Relaxed surfaces of BaGe (Cmcm)

Miller indices refer to the conventional cell with roughly a = 5.1 Å, b = 12.0 Å, c = 4.3 Å. A slab's termination, or an adsorbate's site, needn't be the most stable one. Unless it was free, the lattice is the bulk crystal's, which may come from another functional.

A (010) slab (6 Ba and 6 Ge atoms), relaxed in r2SCAN:
12
Lattice="4.3218 0 0 0 5.0807 0 0 0 31.1534" pbc="T T F"
Ba 1.08 0 7.912
Ge 3.241 2.54 8.78
Ge 1.08 2.54 10.313
Ba 3.241 0 11.198
Ba 1.08 2.54 13.931
Ge 3.241 0 14.806
Ge 1.08 0 16.347
Ba 3.241 2.54 17.223
Ba 1.08 0 19.956
Ge 3.241 2.54 20.84
Ge 1.08 2.54 22.374
Ba 3.241 0 23.241
